Relaxed structures: P63/mmc MoS2(0001) on P42/mnm GeO2(100)

8 cells of MoS2(0001) on 6 of GeO2(100), with [1-100] along [001]; the film is strained by +4.6% and +3.9% in the plane and −1.8% along its normal. The learned potential PET-MAD placed the film on the substrate, for up to three pairs of terminations. DFT then relaxed up to 6 Å on each side of the interface, with the rest of the substrate held and the rest of the film rigid, and the same atoms of each slab alone.

The interface (48 Ge, 32 Mo, 96 O and 64 S atoms), relaxed in r2SCAN+rVV10:
240
Lattice="5.7505 0 0 0 13.1987 0 0 0 56" pbc="T T F"
O 2.874 1.603 7.358
O 5.75 1.603 7.358
O 2.874 6.002 7.358
O 5.75 6.002 7.358
O 2.874 10.402 7.358
O 5.75 10.402 7.358
Ge 1.437 2.125 8.331
Ge 4.312 2.125 8.331
Ge 1.437 6.524 8.331
Ge 4.312 6.524 8.331
Ge 1.437 10.924 8.331
Ge 4.312 10.924 8.331
O 0 3.203 9.101
O 2.875 3.203 9.101
O 0 7.603 9.101
O 2.875 7.603 9.101
O 0 12.002 9.101
O 2.875 12.002 9.101
O 1.438 0.923 9.715
O 4.313 0.923 9.715
O 1.438 5.323 9.715
O 4.313 5.323 9.715
O 1.438 9.722 9.715
O 4.313 9.722 9.715
Ge 0 0.002 10.529
Ge 2.875 0.002 10.529
Ge 0 4.402 10.529
Ge 2.875 4.402 10.529
Ge 0 8.802 10.529
Ge 2.875 8.802 10.529
O 1.438 3.545 11.373
O 4.313 3.545 11.373
O 1.438 7.944 11.373
O 4.313 7.944 11.373
O 1.438 12.344 11.373
O 4.313 12.344 11.373
O 0 1.345 11.881
O 2.875 1.345 11.881
O 0 5.744 11.881
O 2.875 5.744 11.881
O 0 10.144 11.881
O 2.875 10.144 11.881
Ge 1.438 2.2 12.732
Ge 4.313 2.2 12.732
Ge 1.438 6.599 12.732
Ge 4.313 6.599 12.732
Ge 1.438 10.999 12.732
Ge 4.313 10.999 12.732
O 0 3.055 13.588
O 2.875 3.055 13.588
O 0 7.455 13.588
O 2.875 7.455 13.588
O 0 11.855 13.588
O 2.875 11.855 13.588
O 1.438 0.856 14.076
O 4.313 0.856 14.076
O 1.438 5.255 14.076
O 4.313 5.255 14.076
O 1.438 9.655 14.076
O 4.313 9.655 14.076
Ge 0 0 14.932
Ge 2.875 0 14.932
Ge 0 4.4 14.932
Ge 2.875 4.4 14.932
Ge 0 8.799 14.932
Ge 2.875 8.799 14.932
O 1.438 3.544 15.787
O 4.313 3.544 15.787
O 1.438 7.943 15.787
O 4.313 7.943 15.787
O 1.438 12.343 15.787
O 4.313 12.343 15.787
O 0 1.344 16.276
O 2.875 1.344 16.276
O 0 5.744 16.276
O 2.875 5.744 16.276
O 0 10.143 16.276
O 2.875 10.143 16.276
Ge 1.438 2.2 17.131
Ge 4.313 2.2 17.131
Ge 1.438 6.599 17.131
Ge 4.313 6.599 17.131
Ge 1.438 10.999 17.131
Ge 4.313 10.999 17.131
O 0 3.055 17.987
O 2.875 3.055 17.987
O 0 7.455 17.987
O 2.875 7.455 17.987
O 0 11.855 17.987
O 2.875 11.855 17.987
O 1.438 0.856 18.476
O 4.313 0.856 18.476
O 1.438 5.255 18.476
O 4.313 5.255 18.476
O 1.438 9.655 18.476
O 4.313 9.655 18.476
Ge 0 0 19.331
Ge 2.875 0 19.331
Ge 0 4.4 19.331
Ge 2.875 4.4 19.331
Ge 0 8.799 19.331
Ge 2.875 8.799 19.331
O 1.438 3.539 20.175
O 4.313 3.537 20.173
O 1.438 7.94 20.178
O 4.313 7.938 20.177
O 1.438 12.337 20.176
O 4.314 12.339 20.177
O 2.876 1.338 20.688
O 5.748 1.339 20.686
O 2.873 5.736 20.69
O 5.75 5.738 20.69
O 2.874 10.136 20.688
O 5.747 10.136 20.688
Ge 1.437 2.198 21.528
Ge 4.312 2.199 21.53
Ge 1.437 6.599 21.531
Ge 4.311 6.598 21.531
Ge 1.435 10.996 21.53
Ge 4.311 10.998 21.53
O 0 3.116 22.346
O 2.873 3.119 22.34
O 2.875 7.523 22.34
O 5.749 7.518 22.337
O 2.873 11.918 22.339
O 5.749 11.921 22.34
O 1.436 1.005 22.962
O 4.31 1 22.959
O 1.435 5.398 22.96
O 4.314 5.397 22.958
O 1.436 9.798 22.959
O 4.312 9.799 22.958
Ge 2.875 4.32 23.724
Ge 5.749 4.317 23.727
Ge 2.875 8.72 23.727
Ge 5.749 8.719 23.721
Ge 0 13.121 23.725
Ge 2.873 13.118 23.722
O 1.44 3.771 24.684
O 4.309 3.776 24.69
O 1.434 8.179 24.685
O 4.314 8.172 24.684
O 1.436 12.578 24.688
O 4.312 12.578 24.682
S 0.019 0.75 27.371
S 2.895 2.386 27.369
S 0.02 4.047 27.393
S 2.894 5.694 27.363
S 0.019 7.335 27.38
S 2.895 9.003 27.383
S 0.019 10.638 27.362
S 2.894 12.286 27.39
Mo 1.935 0.742 28.889
Mo 4.808 2.394 28.889
Mo 1.936 4.041 28.885
Mo 4.808 5.694 28.893
Mo 1.933 7.343 28.884
Mo 4.81 8.991 28.886
Mo 1.931 10.643 28.894
Mo 4.81 12.291 28.884
S 0.018 0.742 30.399
S 2.893 2.392 30.401
S 0.021 4.043 30.406
S 2.891 5.694 30.399
S 0.021 7.344 30.404
S 2.895 8.991 30.404
S 0.015 10.642 30.401
S 2.897 12.292 30.407
S 3.868 0.743 33.463
S 0.993 2.393 33.463
S 3.868 4.043 33.463
S 0.993 5.693 33.463
S 3.868 7.343 33.463
S 0.993 8.992 33.463
S 3.868 10.642 33.463
S 0.993 12.292 33.463
Mo 1.952 0.744 34.983
Mo 4.827 2.393 34.983
Mo 1.952 4.043 34.983
Mo 4.827 5.693 34.983
Mo 1.952 7.343 34.983
Mo 4.827 8.993 34.983
Mo 1.952 10.643 34.983
Mo 4.827 12.293 34.983
S 3.867 0.743 36.502
S 0.992 2.392 36.502
S 3.867 4.042 36.502
S 0.992 5.692 36.502
S 3.867 7.342 36.502
S 0.992 8.992 36.502
S 3.867 10.642 36.502
S 0.992 12.291 36.502
S 1.951 0.744 39.555
S 4.826 2.394 39.555
S 1.951 4.044 39.555
S 4.826 5.694 39.555
S 1.951 7.344 39.555
S 4.826 8.993 39.555
S 1.951 10.643 39.555
S 4.826 12.293 39.555
Mo 3.867 0.744 41.074
Mo 0.992 2.393 41.074
Mo 3.867 4.043 41.074
Mo 0.992 5.693 41.074
Mo 3.867 7.343 41.074
Mo 0.992 8.993 41.074
Mo 3.867 10.643 41.074
Mo 0.992 12.292 41.074
S 1.951 0.742 42.593
S 4.826 2.392 42.593
S 1.951 4.042 42.593
S 4.826 5.692 42.593
S 1.951 7.342 42.593
S 4.826 8.992 42.593
S 1.951 10.641 42.593
S 4.826 12.291 42.593
S 3.865 0.748 45.633
S 0.99 2.398 45.633
S 3.865 4.048 45.633
S 0.99 5.698 45.633
S 3.865 7.347 45.633
S 0.99 8.997 45.633
S 3.865 10.647 45.633
S 0.99 12.297 45.633
Mo 1.949 0.747 47.153
Mo 4.824 2.397 47.153
Mo 1.949 4.047 47.153
Mo 4.824 5.697 47.153
Mo 1.949 7.346 47.153
Mo 4.824 8.996 47.153
Mo 1.949 10.646 47.153
Mo 4.824 12.296 47.153
S 3.865 0.747 48.671
S 0.99 2.396 48.671
S 3.865 4.046 48.671
S 0.99 5.696 48.671
S 3.865 7.346 48.671
S 0.99 8.996 48.671
S 3.865 10.645 48.671
S 0.99 12.295 48.671

The strained slab of P63/mmc MoS2(0001) alone (32 Mo and 64 S atoms), relaxed in r2SCAN+rVV10:
96
Lattice="5.7505 0 0 0 13.1987 0 0 0 34.56" pbc="T T F"
S 0.033 0.741 6.651
S 2.909 2.391 6.65
S 0.033 4.04 6.65
S 2.909 5.69 6.65
S 0.033 7.34 6.65
S 2.909 8.99 6.65
S 0.033 10.64 6.65
S 2.909 12.29 6.65
Mo 1.949 0.741 8.165
Mo 4.824 2.391 8.165
Mo 1.949 4.04 8.165
Mo 4.824 5.69 8.165
Mo 1.949 7.34 8.165
Mo 4.824 8.99 8.165
Mo 1.949 10.64 8.165
Mo 4.824 12.29 8.165
S 0.034 0.741 9.677
S 2.909 2.39 9.677
S 0.034 4.04 9.677
S 2.909 5.69 9.677
S 0.034 7.34 9.677
S 2.909 8.99 9.677
S 0.034 10.64 9.677
S 2.909 12.29 9.677
S 3.876 0.744 12.679
S 1.001 2.394 12.679
S 3.876 4.044 12.679
S 1.001 5.694 12.679
S 3.876 7.344 12.679
S 1.001 8.993 12.679
S 3.876 10.643 12.679
S 1.001 12.293 12.679
Mo 1.959 0.745 14.198
Mo 4.835 2.394 14.198
Mo 1.959 4.044 14.198
Mo 4.835 5.694 14.198
Mo 1.959 7.344 14.198
Mo 4.835 8.994 14.198
Mo 1.959 10.644 14.198
Mo 4.835 12.293 14.198
S 3.875 0.744 15.718
S 0.999 2.393 15.718
S 3.875 4.043 15.718
S 0.999 5.693 15.718
S 3.875 7.343 15.718
S 0.999 8.993 15.718
S 3.875 10.643 15.718
S 0.999 12.292 15.718
S 1.958 0.745 18.771
S 4.834 2.395 18.771
S 1.958 4.045 18.771
S 4.834 5.695 18.771
S 1.958 7.345 18.771
S 4.834 8.994 18.771
S 1.958 10.644 18.771
S 4.834 12.294 18.771
Mo 3.875 0.745 20.289
Mo 1 2.394 20.289
Mo 3.875 4.044 20.289
Mo 1 5.694 20.289
Mo 3.875 7.344 20.289
Mo 1 8.994 20.289
Mo 3.875 10.644 20.289
Mo 1 12.293 20.289
S 1.959 0.743 21.809
S 4.834 2.393 21.809
S 1.959 4.043 21.809
S 4.834 5.693 21.809
S 1.959 7.343 21.809
S 4.834 8.993 21.809
S 1.959 10.642 21.809
S 4.834 12.292 21.809
S 3.873 0.749 24.849
S 0.998 2.399 24.849
S 3.873 4.049 24.849
S 0.998 5.699 24.849
S 3.873 7.348 24.849
S 0.998 8.998 24.849
S 3.873 10.648 24.849
S 0.998 12.298 24.849
Mo 1.957 0.748 26.369
Mo 4.832 2.398 26.369
Mo 1.957 4.048 26.369
Mo 4.832 5.697 26.369
Mo 1.957 7.347 26.369
Mo 4.832 8.997 26.369
Mo 1.957 10.647 26.369
Mo 4.832 12.297 26.369
S 3.872 0.748 27.887
S 0.997 2.397 27.887
S 3.872 4.047 27.887
S 0.997 5.697 27.887
S 3.872 7.347 27.887
S 0.997 8.997 27.887
S 3.872 10.646 27.887
S 0.997 12.296 27.887
